Relaxed surfaces of CoGeS (Pbca)

Miller indices refer to the conventional cell with roughly a = 5.7 Å, b = 5.7 Å, c = 10.6 Å. A slab's termination, or an adsorbate's site, needn't be the most stable one. Unless it was free, the lattice is the bulk crystal's, which may come from another functional.

A (001) slab (8 Co, 8 Ge and 8 S atoms), relaxed in r2SCAN:
24
Lattice="5.7463 0 0 0 5.7607 0 0 0 22.78" pbc="T T F"
S 5.028 2.719 7.112
S 3.591 5.599 7.112
Co 5.611 0.67 7.659
Co 3.008 3.55 7.659
Ge 2.045 1.445 7.911
Ge 0.828 4.325 7.911
Ge 4.894 1.465 9.653
Ge 3.725 4.345 9.653
Co 2.779 2.254 10.074
Co 0.094 5.134 10.074
S 2.201 0.089 10.621
S 0.672 2.969 10.621
S 5.074 0.089 12.159
S 3.545 2.969 12.159
Co 5.652 2.254 12.706
Co 2.968 5.134 12.706
Ge 2.021 1.465 13.127
Ge 0.852 4.345 13.127
Ge 4.919 1.445 14.869
Ge 3.701 4.325 14.869
Co 2.738 0.67 15.121
Co 0.135 3.55 15.121
S 2.155 2.719 15.668
S 0.718 5.599 15.668
